Relaxed crystal structures

LaPtH3 (Cmcm), relaxed in r2SCAN:
{"group": "Cmcm", "cell": {"a": 4.23, "b": 11.999, "c": 4.717}, "sites": [["La", "4c", 0, 0.1321, 0.25], ["Pt", "4c", 0, 0.4249, 0.25], ["H", "4c", 0, 0.9242, 0.25], ["H", "8f", 0, 0.3227, 0.5025]]}

ScH2 (Fm-3m), relaxed in PBEsol:
{"group": "Fm-3m", "cell": {"a": 4.725}, "sites": [["Sc", "4a", 0, 0, 0], ["H", "8c", 0.25, 0.25, 0.25]]}

PdH (F-43m), relaxed in PBEsol:
{"group": "F-43m", "cell": {"a": 4.174}, "sites": [["Pd", "4a", 0, 0, 0], ["H", "4c", 0.25, 0.25, 0.25]]}

CaPdH2 (Pmma), relaxed in r2SCAN:
{"group": "Pmma", "cell": {"a": 5.189, "b": 3.627, "c": 5.147}, "sites": [["Pd", "2e", 0.25, 0, 0.2419], ["Ca", "2f", 0.25, 0.5, 0.7432], ["H", "2c", 0, 0, 0.5], ["H", "2f", 0.25, 0.5, 0.2199]]}

CaPdH2 (Cmcm), relaxed in r2SCAN:
{"group": "Cmcm", "cell": {"a": 3.886, "b": 11.568, "c": 4.674}, "sites": [["Ca", "4c", 0, 0.1388, 0.25], ["Pd", "4c", 0, 0.4252, 0.25], ["H", "8f", 0, 0.3233, 0.4986]]}
